Relaxed point defects in Cu4Si4As4SeS3 (R3m)

Each is one defect in a periodic cell, named by the atoms that it adds and removes. Nearby atoms may have rearranged, and its site needn't be the most stable one. Unless it was free, the lattice is the bulk crystal's, which may come from another functional.

One interstitial H atom (As16Cu16HS12Se4Si16, charge +1), relaxed in r2SCAN:
65
Lattice="-7.5942 -4.3845 6.215 0 8.769 6.215 -7.5942 4.3845 -6.215" pbc="T T T"
Cu -7.613 4.372 -6.196
As -9.54 3.257 -2.431
As -5.697 3.27 -2.404
As -7.605 6.577 -2.398
Cu -10.228 2.862 -0.192
Cu -3.8 0.139 -0.032
Cu -11.387 0.192 -0.018
Cu -13.121 3.197 -0.027
Cu -5.545 3.195 -0.048
Cu -1.997 3.214 -0.006
Cu -3.797 6.572 0.022
Cu -7.601 6.765 -0.038
Cu -9.374 9.796 -0.038
Cu -5.803 9.814 0
H -8.75 3.729 0.408
S -9.432 1.041 0.747
S -13.328 1.085 0.715
S -5.704 1.1 0.723
S -1.894 1.089 0.717
S -3.792 4.406 0.702
S -11.411 4.476 0.743
Se -7.444 4.493 0.674
S -9.506 7.686 0.724
S -5.678 7.68 0.705
S -7.604 10.982 0.717
Si -13.302 1.088 2.82
Si -5.691 1.086 2.831
Si -1.917 1.097 2.82
Si -3.794 4.37 2.811
Si -9.496 7.678 2.832
Si -5.705 7.68 2.815
Si -7.603 10.942 2.819
Si -9.508 1.078 2.861
Si -11.407 4.376 2.857
Si -7.607 4.365 2.959
As -9.511 -1.125 3.839
As -5.681 -1.124 3.811
As -11.408 2.179 3.844
As -3.803 2.189 3.848
As -13.313 5.469 3.842
As -5.694 5.477 3.834
As -1.891 5.463 3.811
As -11.402 8.782 3.819
As -3.804 8.776 3.817
As -7.598 2.159 3.877
As -9.513 5.481 3.872
As -7.596 8.759 3.851
Cu -3.799 2.24 6.245
Cu -5.801 5.409 6.201
Cu -7.548 8.734 6.249
Cu -7.604 2.282 6.259
Cu -9.421 5.423 6.251
Se -3.797 6.59 6.748
Se -7.569 -0.026 6.796
Se -11.408 6.629 6.792
S -9.514 3.285 6.924
S -5.697 3.291 6.934
S -7.596 6.578 6.93
Si -7.594 -0.007 9.018
Si -9.499 3.284 9.03
Si -5.706 3.283 9.041
Si -11.398 6.573 9.015
Si -7.602 6.563 9.035
Si -3.816 6.56 8.965
As -7.604 4.373 10.055

One interstitial H atom (As16Cu16HS12Se4Si16, charge -1), loosely relaxed in r2SCAN:
65
Lattice="-7.5942 -4.3845 6.215 0 8.769 6.215 -7.5942 4.3845 -6.215" pbc="T T T"
As -9.511 3.3 -2.414
As -5.695 3.265 -2.402
As -7.592 6.563 -2.394
Cu -11.394 0.128 -0.032
Cu -3.801 0.115 -0.005
Cu -13.166 3.22 -0.046
Cu -9.616 3.22 -0.046
Cu -5.593 3.196 -0.038
Cu -2.003 3.198 -0.041
Cu -7.597 6.695 -0.017
Cu -9.352 9.779 0.01
Cu -5.793 9.772 -0.027
Cu -7.593 13.147 0.006
S -11.391 4.446 0.649
Se -7.602 4.383 0.597
S -3.798 4.391 0.594
S -13.307 1.097 0.688
S -9.48 1.096 0.687
S -5.718 1.082 0.704
S -1.881 1.082 0.702
S -9.518 7.652 0.702
S -5.68 7.651 0.702
S -7.575 10.98 0.702
H -3.8 6.338 2.401
Si -3.798 4.839 2.678
Si -13.293 1.081 2.795
Si -9.494 1.082 2.794
Si -5.648 1.14 2.815
Si -1.948 1.14 2.813
Si -11.39 4.393 2.756
Si -7.634 4.367 2.823
Si -5.694 7.633 2.824
Si -9.487 7.672 2.808
Si -7.606 10.959 2.806
As -3.797 2.359 3.713
As -9.493 -1.118 3.812
As -5.684 -1.083 3.803
As -11.394 2.199 3.763
As -7.599 2.175 3.821
As -13.27 5.462 3.81
As -9.514 5.463 3.815
As -11.393 8.774 3.811
As -7.597 8.771 3.821
As -3.796 8.762 3.84
As -5.813 5.461 3.866
As -1.786 5.463 3.868
Cu -11.394 2.181 6.109
Cu -3.8 2.215 6.091
Cu -7.6 2.31 6.198
Cu -9.402 5.387 6.193
Cu -5.848 5.392 6.223
Cu -7.599 8.762 6.219
Se -7.587 -0.002 6.809
Se -11.394 6.588 6.803
Se -3.803 6.558 6.784
S -9.516 3.266 6.918
S -5.676 3.267 6.917
S -7.619 6.597 6.917
Si -7.56 -0.014 9.036
Si -9.493 3.248 9.039
Si -5.706 3.289 9.023
Si -11.391 6.554 9.03
Si -7.584 6.572 9.022
Si -3.801 6.582 9.01
As -7.594 4.386 10.039
